Relaxed structures from a DFT study of these cases:
- the reaction O-H* + Hf(NMe2)4 → O-Hf(NMe2)3* + HNMe2 (Hf(NMe2)4 = tetrakis(dimethylamido)hafnium) at a full inhibitor layer of bis(dimethylamino)dimethylsilane (bound by SiMe2(NMe2)2 + H* → SiC4H12N* + C2H7N; 1.8 per nm²), less one molecule per cell, on amorphous Al2O3 with 7.2 OH per nm²
- tetrakis(dimethylamido)hafnium adsorbed on a full inhibitor layer of bis(dimethylamino)dimethylsilane (bound by SiMe2(NMe2)2 + H* → SiC4H12N* + C2H7N; 1.8 per nm²), less one molecule per cell, on amorphous Al2O3 with 7.2 OH per nm²
- the reaction O-[C4H12NSi]* + Hf(NMe2)4 → O-Hf(NMe2)3* + [C4H12NSi]NMe2 (Hf(NMe2)4 = tetrakis(dimethylamido)hafnium) at a full inhibitor layer of bis(dimethylamino)dimethylsilane (bound by SiMe2(NMe2)2 + H* → SiC4H12N* + C2H7N; 1.8 per nm²), less one molecule per cell, on amorphous Al2O3 with 7.2 OH per nm²
- the reaction O-[C4H12NSi]* + Hf(NMe2)4 → O-Hf(NMe2)3* + [C4H12NSi]NMe2 (Hf(NMe2)4 = tetrakis(dimethylamido)hafnium) at a full inhibitor layer of bis(dimethylamino)dimethylsilane (bound by SiMe2(NMe2)2 + H* → SiC4H12N* + C2H7N; 1.8 per nm²) on amorphous Al2O3 with 7.2 OH per nm²
- the reaction O-H* + Hf(NMe2)4 → O-Hf(NMe2)3* + HNMe2 (Hf(NMe2)4 = tetrakis(dimethylamido)hafnium) at a full inhibitor layer of bis(dimethylamino)dimethylsilane (bound by SiMe2(NMe2)2 + H* → SiC4H12N* + C2H7N; 1.8 per nm²) on amorphous Al2O3 with 7.2 OH per nm²
- tetrakis(dimethylamido)hafnium adsorbed on a full inhibitor layer of bis(dimethylamino)dimethylsilane (bound by SiMe2(NMe2)2 + H* → SiC4H12N* + C2H7N; 1.8 per nm²) on amorphous Al2O3 with 7.2 OH per nm²

They can include metastable forms and reference structures, such as a clean host or a free molecule. Learned potentials proposed many of the starting structures, and made any amorphous part.

A slab (Al36C14H53HfN5O61Si2), relaxed in r2SCAN+rVV10 with the first 52 atoms held:
172
Lattice="10.3634 0 0 -0.0736 10.699 0 0 0 32.5" pbc="T T F"
H 0.559 4.656 6
H 9.607 0.713 6.199
H 5.632 10.403 6.731
O 0.467 5.129 6.829
O 9.748 10.666 6.761
H 9.216 6.821 7.071
O 5.081 10.394 7.52
H 5.85 3.325 7.611
H 1.074 0.032 7.696
O 8.667 6.339 7.703
O 9.895 2.857 7.856
O 7.309 9.059 7.923
O 7.394 1.112 8.008
O 5.21 2.731 8.013
O 2.407 3.369 8.13
Al 9.449 4.684 8.081
Al 1.776 5.05 8.104
O 2.843 6.349 8.106
Al 8.641 10.293 8.097
O 1.708 0.529 8.281
Al 1.059 2.227 8.485
Al 5.694 1.061 8.626
O 7.882 4.029 8.639
O 9.609 8.793 8.656
Al 8.473 2.212 8.85
Al 5.698 9.097 8.78
Al 8.071 7.672 8.858
O 3.776 9.044 9.201
Al 3.864 3.176 9.336
O 0.419 4.942 9.326
O 9.387 0.712 9.424
Al 3.141 7.388 9.432
O 4.031 1.361 9.509
O 6.329 7.542 9.528
Al 2.936 10.63 9.5
O 5.972 10.427 9.972
Al 6.879 4.149 10.114
O 0.801 2.328 10.245
O 5.134 4.168 10.174
Al 10.305 8.272 10.16
O 1.593 7.613 10.329
O 9.011 7.104 10.36
O 7.605 2.534 10.503
O 2.728 4.054 10.619
Al 0.226 0.58 10.739
O 4.096 6.629 10.674
Al 0.954 4.024 10.781
O 1.936 10.629 10.955
O 7.274 5.504 11.122
Al 5.875 6.843 11.183
O 9.971 9.604 11.252
Al 4.009 4.947 11.604
Al 5.89 10.12 11.637
Al 8.898 5.924 11.704
O 10.055 4.54 11.953
Al 8.019 1.818 12.085
Al 1.983 7.264 12.079
O 9.74 1.32 12.226
O 6.377 8.45 12.188
O 4.395 10.535 12.486
O 6.891 0.553 12.579
O 2.479 5.653 12.573
O 5.233 5.97 12.614
O 4.531 3.551 12.727
O 0.256 7.408 12.655
Al 2.556 10.409 12.696
Al 10.111 9.12 12.9
O 2.702 8.548 13.055
O 7.647 3.134 13.167
O 2.33 1.425 13.335
O 8.615 5.896 13.525
O 0.859 10.249 13.561
Al 0.388 1.233 13.736
Al 6.019 3.349 13.74
Al 3.517 2.593 13.814
Al 9.669 4.319 13.832
Al 7.073 8.508 13.861
Al 5.37 0.242 14.024
O 8.821 8.622 13.962
O 0.374 2.938 14.291
Al 2.274 5.369 14.321
Al 5.125 6.159 14.313
O 5.102 1.922 14.478
O 0.549 5.5 14.546
Al 9.954 7.016 14.453
H 1.292 3.268 14.606
O 2.709 3.773 14.79
O 6.5 7.145 14.785
O 6.643 9.994 14.787
O 6.036 4.722 14.882
O 3.494 6.61 14.859
Al 2.826 8.356 14.927
O 3.888 9.991 14.863
O 9.388 1.018 15.007
Al 7.634 5.609 15.096
O 0.958 8.053 15.162
O 8.62 4.077 15.37
Al 8.085 10.62 15.662
H 3.848 10.141 15.824
O 8.853 6.707 15.936
H 0.716 8.489 15.988
Al 9 2.489 16.083
H 8.596 7.561 16.345
O 7.574 1.371 16.625
O 2.978 8.628 16.675
O 8.671 9.342 16.701
H 4.634 1.1 16.88
H 5.752 3.565 16.941
H 5.539 8.147 16.884
H 1.97 3.243 17.129
H 5.299 10.204 17.196
H 3.057 5.592 17.276
H 2.611 1.634 17.474
H 1.373 6.085 17.482
C 5.155 0.489 17.618
O 9.821 2.655 17.576
H 5.803 6.558 17.611
H 8.84 9.558 17.62
H 3.616 3.079 17.708
H 6.88 4.687 17.72
C 2.601 2.681 17.818
C 5.687 7.634 17.833
C 6.097 3.932 17.907
C 2.372 6.141 17.93
Si 6.748 1.29 18.098
Si 2.978 7.898 18.115
H 6.645 7.971 18.25
H 5.259 4.454 18.39
H 8.801 5.722 18.358
H 4.496 0.328 18.471
N 6.599 2.864 18.734
N 4.602 7.915 18.746
H 2.334 5.595 18.877
H 9.9 6.985 18.905
H 0.872 8.911 18.912
H 7.351 9.841 19.066
N 2.124 2.81 19.184
C 9.294 6.129 19.243
H 2.267 9.944 19.235
C 7.626 0.188 19.312
H 8.702 0.363 19.339
Hf 0.14 3.203 19.306
C 1.91 8.911 19.262
N 10.102 5.121 19.885
H 8.518 6.525 19.919
H 4.047 2.842 20.042
H 3.249 1.266 20.115
C 6.924 3.298 20.074
H 7.686 4.09 20.067
H 4.986 6.276 20.065
C 4.847 7.371 20.067
H 0.621 0.402 20.168
C 3.07 2.353 20.169
H 7.252 0.341 20.327
H 1.897 8.587 20.304
H 5.753 7.812 20.501
H 6.037 3.706 20.581
H 7.312 2.476 20.669
H 1.142 6.461 20.744
H 4.015 7.598 20.736
N 10.055 2.103 20.982
C 0.463 5.643 21.025
C 0.174 0.744 21.105
H 2.707 2.569 21.177
H 9.735 0.036 21.368
H 1.068 4.858 21.493
H 10.143 6.032 21.796
H 0.949 0.656 21.882
H 9.116 3.587 22.133
C 9.464 2.556 22.221
H 8.603 1.934 22.518
H 10.184 2.51 23.053

A slab (Al36C8H36N2O61Si2), relaxed in r2SCAN+rVV10 with the first 52 atoms held:
145
Lattice="10.3634 0 0 -0.0736 10.699 0 0 0 27.5" pbc="T T F"
H 0.559 4.656 6
H 9.607 0.713 6.199
H 5.632 10.403 6.731
O 0.467 5.129 6.829
O 9.748 10.666 6.761
H 9.216 6.821 7.071
O 5.081 10.394 7.52
H 5.85 3.325 7.611
H 1.074 0.032 7.696
O 8.667 6.339 7.703
O 9.895 2.857 7.856
O 7.309 9.059 7.923
O 7.394 1.112 8.008
O 5.21 2.731 8.013
O 2.407 3.369 8.13
Al 9.449 4.684 8.081
Al 1.776 5.05 8.104
O 2.843 6.349 8.106
Al 8.641 10.293 8.097
O 1.708 0.529 8.281
Al 1.059 2.227 8.485
Al 5.694 1.061 8.626
O 7.882 4.029 8.639
O 9.609 8.793 8.656
Al 8.473 2.212 8.85
Al 5.698 9.097 8.78
Al 8.071 7.672 8.858
O 3.776 9.044 9.201
Al 3.864 3.176 9.336
O 0.419 4.942 9.326
O 9.387 0.712 9.424
Al 3.141 7.388 9.432
O 4.031 1.361 9.509
O 6.329 7.542 9.528
Al 2.936 10.63 9.5
O 5.972 10.427 9.972
Al 6.879 4.149 10.114
O 0.801 2.328 10.245
O 5.134 4.168 10.174
Al 10.305 8.272 10.16
O 1.593 7.613 10.329
O 9.011 7.104 10.36
O 7.605 2.534 10.503
O 2.728 4.054 10.619
Al 0.226 0.58 10.739
O 4.096 6.629 10.674
Al 0.954 4.024 10.781
O 1.936 10.629 10.955
O 7.274 5.504 11.122
Al 5.875 6.843 11.183
O 9.971 9.604 11.252
Al 4.009 4.947 11.604
Al 5.88 10.117 11.642
Al 8.892 5.934 11.702
O 10.055 4.546 11.951
Al 8.009 1.813 12.088
Al 1.991 7.263 12.083
O 9.738 1.325 12.213
O 6.366 8.453 12.205
O 4.384 10.535 12.506
O 6.881 0.548 12.58
O 2.476 5.643 12.568
O 5.236 5.97 12.617
O 0.272 7.415 12.659
Al 2.549 10.395 12.688
O 4.51 3.565 12.764
Al 10.1 9.117 12.894
O 2.724 8.536 13.068
O 7.624 3.115 13.179
O 2.311 1.422 13.334
O 8.615 5.919 13.512
O 0.872 10.229 13.535
Al 0.393 1.208 13.713
Al 3.495 2.588 13.829
Al 6.008 3.34 13.775
Al 9.679 4.36 13.809
Al 7.068 8.524 13.889
O 8.817 8.599 13.94
Al 5.358 0.236 14.04
O 0.316 2.921 14.323
Al 2.273 5.351 14.315
Al 5.133 6.155 14.318
O 5.073 1.913 14.496
O 0.552 5.513 14.539
Al 9.959 7.041 14.456
H 1.252 3.249 14.648
O 2.64 3.738 14.813
O 6.491 7.155 14.812
O 6.637 10.018 14.811
O 9.405 0.939 14.946
O 6.046 4.724 14.9
O 3.492 6.571 14.86
Al 2.836 8.328 14.941
O 3.913 9.951 14.916
Al 7.641 5.621 15.093
O 0.966 8.064 15.193
O 8.652 4.125 15.335
Al 8.055 10.676 15.7
Al 9.154 2.513 15.892
O 8.854 6.733 15.942
H 3.947 10.038 15.884
H 0.746 8.379 16.095
H 8.543 7.587 16.317
O 7.648 1.543 16.527
O 3.059 8.496 16.706
O 8.504 9.383 16.761
H 4.563 1.228 16.917
H 9.398 9.352 17.13
H 0.97 5.97 17.207
O 10.165 2.585 17.289
H 0.424 3.31 17.364
H 4.403 3.445 17.408
H 5.147 5.036 17.358
H 2.671 5.533 17.437
H 5.312 10.511 17.614
H 1.736 10.632 17.594
C 5.162 0.874 17.758
Si 6.744 1.841 17.919
C 5.089 4.105 17.937
C 1.839 6.104 17.859
H 7.455 5.338 17.982
Si 2.326 7.904 18.012
N 6.402 3.511 18.075
H 0.179 0.133 18.23
N 0.813 8.824 18.166
C 1.035 10.267 18.346
H 8.372 3.985 18.643
C 7.38 4.438 18.61
H 4.555 0.959 18.663
H 1.602 5.664 18.832
H 4.649 4.355 18.915
H 10.02 7.267 18.991
H 7.913 0.144 19.243
C 10.26 8.312 19.191
H 9.324 8.877 19.184
C 7.782 1.226 19.33
H 8.775 1.681 19.309
H 1.439 10.505 19.341
H 4.314 7.531 19.41
C 3.418 8.152 19.503
H 7.111 4.776 19.621
H 3.747 9.189 19.587
H 0.319 8.39 20.205
H 7.316 1.439 20.295
H 2.921 7.875 20.436

A slab (Al36C16H60HfN6O61Si2), relaxed in r2SCAN+rVV10 with the first 52 atoms held:
182
Lattice="10.3634 0 0 -0.0736 10.699 0 0 0 32.5" pbc="T T F"
H 0.559 4.656 6
H 9.607 0.713 6.199
H 5.632 10.403 6.731
O 0.467 5.129 6.829
O 9.748 10.666 6.761
H 9.216 6.821 7.071
O 5.081 10.394 7.52
H 5.85 3.325 7.611
H 1.074 0.032 7.696
O 8.667 6.339 7.703
O 9.895 2.857 7.856
O 7.309 9.059 7.923
O 7.394 1.112 8.008
O 5.21 2.731 8.013
O 2.407 3.369 8.13
Al 9.449 4.684 8.081
Al 1.776 5.05 8.104
O 2.843 6.349 8.106
Al 8.641 10.293 8.097
O 1.708 0.529 8.281
Al 1.059 2.227 8.485
Al 5.694 1.061 8.626
O 7.882 4.029 8.639
O 9.609 8.793 8.656
Al 8.473 2.212 8.85
Al 5.698 9.097 8.78
Al 8.071 7.672 8.858
O 3.776 9.044 9.201
Al 3.864 3.176 9.336
O 0.419 4.942 9.326
O 9.387 0.712 9.424
Al 3.141 7.388 9.432
O 4.031 1.361 9.509
O 6.329 7.542 9.528
Al 2.936 10.63 9.5
O 5.972 10.427 9.972
Al 6.879 4.149 10.114
O 0.801 2.328 10.245
O 5.134 4.168 10.174
Al 10.305 8.272 10.16
O 1.593 7.613 10.329
O 9.011 7.104 10.36
O 7.605 2.534 10.503
O 2.728 4.054 10.619
Al 0.226 0.58 10.739
O 4.096 6.629 10.674
Al 0.954 4.024 10.781
O 1.936 10.629 10.955
O 7.274 5.504 11.122
Al 5.875 6.843 11.183
O 9.971 9.604 11.252
Al 4.009 4.947 11.604
Al 8.891 5.913 11.679
Al 5.866 10.122 11.651
O 10.044 4.551 11.917
Al 8.003 1.81 12.089
Al 2.022 7.289 12.087
O 9.709 1.295 12.207
O 6.359 8.464 12.221
O 6.87 0.548 12.603
O 2.491 5.658 12.555
O 5.238 5.966 12.607
O 4.398 10.514 12.573
O 4.525 3.539 12.746
O 0.31 7.431 12.656
Al 2.542 10.422 12.714
Al 10.103 9.128 12.882
O 7.649 3.157 13.137
O 2.696 8.581 13.112
O 2.394 1.368 13.419
O 8.628 5.889 13.488
O 0.795 10.268 13.611
Al 6.03 3.355 13.727
Al 0.269 1.239 13.769
Al 9.665 4.294 13.791
Al 3.545 2.571 13.867
O 8.825 8.542 13.873
Al 7.088 8.553 13.904
Al 5.435 0.233 14.076
O 0.45 2.966 14.068
Al 2.285 5.338 14.288
Al 5.146 6.168 14.303
Al 9.978 7 14.371
O 5.151 1.918 14.521
H 1.313 3.25 14.505
O 0.561 5.483 14.515
O 2.745 3.77 14.836
O 6.073 4.739 14.845
O 3.503 6.581 14.83
O 6.499 7.172 14.812
O 6.742 10.049 14.89
O 9.238 1.201 14.979
Al 7.662 5.632 15.048
Al 2.868 8.316 14.991
O 4.041 9.826 15.039
O 0.994 8.015 15.208
O 8.662 4.103 15.341
Al 8.189 10.693 15.828
O 8.893 6.732 15.873
H 9.958 9.288 16.041
H 4.17 9.888 15.997
H 8.681 7.618 16.241
H 0.955 7.821 16.156
Al 8.813 2.597 16.3
O 9.098 9.344 16.475
O 2.973 8.29 16.824
H 6.198 2.79 16.89
H 0.903 5.7 16.922
H 3.891 4.959 16.951
O 7.963 1.121 17.15
H 6.251 4.525 17.137
H 6.585 9.221 17.133
H 5.484 0.599 17.228
H 5.07 6.248 17.236
O 10.221 2.379 17.365
H 0.547 3.028 17.517
C 6.474 3.569 17.601
H 8.584 5.466 17.599
C 4.176 5.762 17.635
C 1.172 6.234 17.838
Si 2.864 7.052 17.869
H 3.974 0.01 17.991
H 4.38 1.732 17.991
N 7.883 3.487 17.952
C 4.804 0.727 18.072
H 0.353 6.932 18.053
H 5.334 8.426 18.061
C 6.369 8.779 18.101
H 7.008 7.902 18.226
C 8.401 4.771 18.422
H 5.792 3.47 18.452
H 9.159 9.281 18.486
H 4.465 5.306 18.583
H 1.164 5.5 18.651
H 0.742 0.269 18.873
H 1.971 1.519 18.884
H 9.363 4.633 18.925
H 2.502 9.56 19.043
Hf 8.738 1.864 19.097
H 7.727 5.246 19.142
N 5.549 0.606 19.322
C 1.2 1.035 19.507
N 3.095 7.619 19.508
C 9.073 9.323 19.571
Si 6.434 9.889 19.58
H 1.589 3.575 19.807
C 2.474 8.866 19.88
N 0.224 1.974 20.005
H 8.743 8.346 19.95
H 10.046 9.525 20.013
N 8.134 10.397 19.994
H 6.246 3.765 20.084
H 4.528 2.204 20.221
H 1.425 8.733 20.187
H 1.716 0.524 20.33
H 3.422 5.697 20.319
C 4.84 1.183 20.458
C 0.897 3.13 20.547
C 2.956 6.648 20.58
H 3.941 0.618 20.733
H 4.932 8.36 20.661
H 2.993 9.325 20.732
N 7.987 2.816 20.83
H 0.186 3.9 20.846
H 1.9 6.447 20.83
C 6.854 3.708 20.979
C 5.831 8.868 21.017
H 7.178 4.732 21.23
H 5.495 1.236 21.328
H 6.551 8.089 21.284
H 1.513 2.879 21.427
H 3.439 7.014 21.494
C 8.287 10.498 21.472
H 9.349 0.2 21.694
H 6.199 3.389 21.805
H 7.613 0.467 21.891
H 5.595 9.431 21.921
H 8.196 9.511 21.933
H 9.531 2.2 22.147
C 8.629 2.804 22.138
H 8.901 3.826 22.45
H 7.946 2.423 22.915

A slab (Al36C10H42HfN4O61Si), relaxed in r2SCAN+rVV10 with the first 52 atoms held:
155
Lattice="10.3634 0 0 -0.0736 10.699 0 0 0 32.5" pbc="T T F"
H 0.559 4.656 6
H 9.607 0.713 6.199
H 5.632 10.403 6.731
O 0.467 5.129 6.829
O 9.748 10.666 6.761
H 9.216 6.821 7.071
O 5.081 10.394 7.52
H 5.85 3.325 7.611
H 1.074 0.032 7.696
O 8.667 6.339 7.703
O 9.895 2.857 7.856
O 7.309 9.059 7.923
O 7.394 1.112 8.008
O 5.21 2.731 8.013
O 2.407 3.369 8.13
Al 9.449 4.684 8.081
Al 1.776 5.05 8.104
O 2.843 6.349 8.106
Al 8.641 10.293 8.097
O 1.708 0.529 8.281
Al 1.059 2.227 8.485
Al 5.694 1.061 8.626
O 7.882 4.029 8.639
O 9.609 8.793 8.656
Al 8.473 2.212 8.85
Al 5.698 9.097 8.78
Al 8.071 7.672 8.858
O 3.776 9.044 9.201
Al 3.864 3.176 9.336
O 0.419 4.942 9.326
O 9.387 0.712 9.424
Al 3.141 7.388 9.432
O 4.031 1.361 9.509
O 6.329 7.542 9.528
Al 2.936 10.63 9.5
O 5.972 10.427 9.972
Al 6.879 4.149 10.114
O 0.801 2.328 10.245
O 5.134 4.168 10.174
Al 10.305 8.272 10.16
O 1.593 7.613 10.329
O 9.011 7.104 10.36
O 7.605 2.534 10.503
O 2.728 4.054 10.619
Al 0.226 0.58 10.739
O 4.096 6.629 10.674
Al 0.954 4.024 10.781
O 1.936 10.629 10.955
O 7.274 5.504 11.122
Al 5.875 6.843 11.183
O 9.971 9.604 11.252
Al 4.009 4.947 11.604
Al 5.878 10.118 11.642
Al 8.894 5.936 11.705
O 10.056 4.54 11.96
Al 8.008 1.809 12.088
Al 1.986 7.263 12.081
O 9.744 1.342 12.196
O 6.365 8.453 12.2
O 4.385 10.54 12.509
O 6.884 0.544 12.577
O 2.472 5.644 12.568
O 5.233 5.968 12.618
O 0.262 7.409 12.654
Al 2.553 10.397 12.685
O 4.5 3.571 12.775
Al 10.099 9.115 12.897
O 2.724 8.534 13.061
O 7.617 3.101 13.194
O 2.301 1.432 13.323
O 8.608 5.913 13.515
O 0.88 10.227 13.524
Al 0.396 1.206 13.691
Al 3.488 2.587 13.839
Al 5.998 3.343 13.786
Al 9.673 4.362 13.817
Al 7.065 8.53 13.885
O 8.816 8.601 13.949
Al 5.361 0.239 14.049
Al 2.264 5.354 14.311
Al 5.125 6.158 14.321
O 0.29 2.903 14.381
O 5.068 1.915 14.502
O 0.545 5.509 14.54
Al 9.943 7.034 14.46
H 1.244 3.248 14.68
O 2.607 3.733 14.81
O 6.486 7.158 14.797
O 6.636 10.017 14.812
O 9.377 0.901 14.859
O 6.033 4.727 14.915
O 3.481 6.577 14.864
Al 2.82 8.338 14.932
O 3.898 9.969 14.91
Al 7.629 5.632 15.106
O 0.958 8.059 15.166
O 8.63 4.117 15.336
Al 8.078 10.633 15.721
Al 9.076 2.46 15.785
O 8.85 6.726 15.941
H 3.9 10.056 15.878
H 0.741 8.424 16.034
H 8.605 7.593 16.35
O 7.812 1.433 16.669
O 2.967 8.555 16.695
O 8.64 9.323 16.728
O 9.948 2.545 17.338
H 1.953 5.585 17.315
H 4.823 5.811 17.275
H 5.62 7.396 17.312
H 0.172 3.262 17.588
H 5.562 2.147 17.742
H 8.499 9.576 17.665
C 4.91 6.748 17.834
Si 3.254 7.611 17.977
C 1.924 6.295 18.148
H 5.151 3.784 18.248
H 0.919 6.727 18.18
H 5.916 10.602 18.335
H 2.435 10.301 18.382
C 5.528 2.816 18.604
Hf 8.37 1.721 18.695
H 6.425 8.961 18.738
H 5.34 6.505 18.808
H 1.31 2.39 19.124
H 2.065 5.718 19.068
C 6.453 10.004 19.078
N 6.845 2.959 19.204
N 7.821 10.476 19.25
H 4.793 2.42 19.322
N 3.298 8.66 19.352
C 2.625 9.938 19.392
H 8.606 8.585 19.797
H 6.487 4.925 19.868
H 1.659 9.888 19.923
H 3.24 10.685 19.915
H 5.879 10.053 20.015
N 9.83 2.084 20.084
C 0.872 2.408 20.123
C 8.54 9.618 20.175
C 6.838 3.958 20.252
H 9.556 9.986 20.327
H 1.056 3.399 20.565
H 4.039 7.152 20.611
H 1.432 1.682 20.731
H 7.84 4.108 20.656
C 3.529 8.116 20.671
H 6.171 3.678 21.082
H 2.592 7.964 21.232
H 8.041 9.566 21.155
H 4.161 8.785 21.27
H 8.24 1.662 21.412
C 9.305 1.927 21.431
H 9.828 1.13 21.98
H 9.398 2.852 22.02

A slab (Al36C12H49HfN5O61Si), relaxed in r2SCAN+rVV10 with the first 52 atoms held:
165
Lattice="10.3634 0 0 -0.0736 10.699 0 0 0 30" pbc="T T F"
H 0.559 4.656 6
H 9.607 0.713 6.199
H 5.632 10.403 6.731
O 0.467 5.129 6.829
O 9.748 10.666 6.761
H 9.216 6.821 7.071
O 5.081 10.394 7.52
H 5.85 3.325 7.611
H 1.074 0.032 7.696
O 8.667 6.339 7.703
O 9.895 2.857 7.856
O 7.309 9.059 7.923
O 7.394 1.112 8.008
O 5.21 2.731 8.013
O 2.407 3.369 8.13
Al 9.449 4.684 8.081
Al 1.776 5.05 8.104
O 2.843 6.349 8.106
Al 8.641 10.293 8.097
O 1.708 0.529 8.281
Al 1.059 2.227 8.485
Al 5.694 1.061 8.626
O 7.882 4.029 8.639
O 9.609 8.793 8.656
Al 8.473 2.212 8.85
Al 5.698 9.097 8.78
Al 8.071 7.672 8.858
O 3.776 9.044 9.201
Al 3.864 3.176 9.336
O 0.419 4.942 9.326
O 9.387 0.712 9.424
Al 3.141 7.388 9.432
O 4.031 1.361 9.509
O 6.329 7.542 9.528
Al 2.936 10.63 9.5
O 5.972 10.427 9.972
Al 6.879 4.149 10.114
O 0.801 2.328 10.245
O 5.134 4.168 10.174
Al 10.305 8.272 10.16
O 1.593 7.613 10.329
O 9.011 7.104 10.36
O 7.605 2.534 10.503
O 2.728 4.054 10.619
Al 0.226 0.58 10.739
O 4.096 6.629 10.674
Al 0.954 4.024 10.781
O 1.936 10.629 10.955
O 7.274 5.504 11.122
Al 5.875 6.843 11.183
O 9.971 9.604 11.252
Al 4.009 4.947 11.604
Al 5.897 10.128 11.647
Al 8.889 5.935 11.698
O 10.047 4.54 11.948
Al 8.024 1.81 12.082
Al 1.986 7.265 12.085
O 9.756 1.335 12.213
O 6.36 8.443 12.19
O 4.392 10.534 12.505
O 6.934 0.528 12.564
O 2.47 5.643 12.569
O 5.239 5.961 12.617
O 0.256 7.424 12.656
Al 2.552 10.379 12.698
O 4.511 3.561 12.775
Al 10.082 9.128 12.895
O 2.73 8.526 13.066
O 7.637 3.105 13.192
O 2.301 1.421 13.33
O 8.6 5.928 13.505
O 0.876 10.215 13.536
Al 0.403 1.196 13.71
Al 3.484 2.585 13.828
Al 6.011 3.319 13.785
Al 9.658 4.359 13.796
Al 7.05 8.503 13.866
O 8.798 8.632 13.956
Al 5.272 0.192 14.087
Al 2.26 5.362 14.319
Al 5.129 6.133 14.322
O 0.284 2.904 14.368
Al 9.953 7.032 14.434
O 5.054 1.894 14.508
O 0.535 5.498 14.511
H 1.245 3.257 14.657
O 2.596 3.727 14.797
O 6.485 7.143 14.81
O 6.585 9.983 14.79
O 9.411 0.899 14.932
O 6.043 4.705 14.917
O 3.498 6.568 14.858
O 3.812 9.975 14.935
Al 2.83 8.331 14.959
Al 7.636 5.633 15.112
O 0.969 8.021 15.161
O 8.649 4.145 15.334
Al 8.028 10.643 15.636
Al 9.149 2.515 15.809
O 8.871 6.752 15.92
H 3.774 10.331 15.905
H 0.919 8.075 16.127
H 8.582 7.595 16.33
O 7.632 1.568 16.352
O 2.827 8.363 16.748
H 2.493 1.7 16.777
O 8.431 9.406 16.785
H 1.642 0.145 16.891
H 6.912 1.863 16.915
H 2.183 5.458 17.048
H 0.65 2.954 17.231
O 10.127 2.553 17.263
H 0.451 5.7 17.338
C 2.385 0.786 17.375
H 4.798 1.857 17.366
H 5.913 8.674 17.425
N 3.675 0.094 17.456
H 8.897 9.632 17.593
H 7.064 5.793 17.737
C 1.413 5.522 17.836
H 6.19 3.487 17.933
H 5.66 0.44 18.028
C 4.703 0.967 17.998
Si 3.524 9.098 17.992
C 5.258 8.499 18.284
H 1.995 1.078 18.359
H 3.395 3.763 18.398
H 1.665 6.418 18.426
H 5.212 7.418 18.441
N 1.367 4.321 18.638
H 8.546 6.217 18.611
H 8.857 0.875 18.666
C 7.652 5.59 18.658
N 7.986 4.199 18.794
C 6.792 3.404 18.861
H 4.476 1.314 19.016
H 7.025 2.347 19.036
C 2.664 4.003 19.189
H 5.73 8.935 19.168
Hf 9.901 3.59 19.339
H 1.443 9.14 19.351
H 7.026 5.951 19.492
C 2.505 8.973 19.546
H 9.932 10.48 19.46
C 9.29 0.607 19.634
H 6.117 3.721 19.676
H 3.093 4.838 19.768
H 2.6 3.139 19.859
H 2.601 7.989 20.01
N 9.928 1.751 20.243
H 8.483 0.2 20.264
H 2.826 9.714 20.285
H 1.419 5.828 20.747
N 10.011 4.756 21.03
H 0.879 0.637 21.471
C 0.11 1.422 21.543
C 0.619 5.722 21.479
H 8.17 3.933 21.637
H 0.166 6.716 21.629
H 0.562 2.305 21.995
C 8.916 4.658 21.976
H 8.404 5.624 22.112
H 9.697 1.047 22.228
H 1.074 5.438 22.443
H 9.263 4.334 22.97
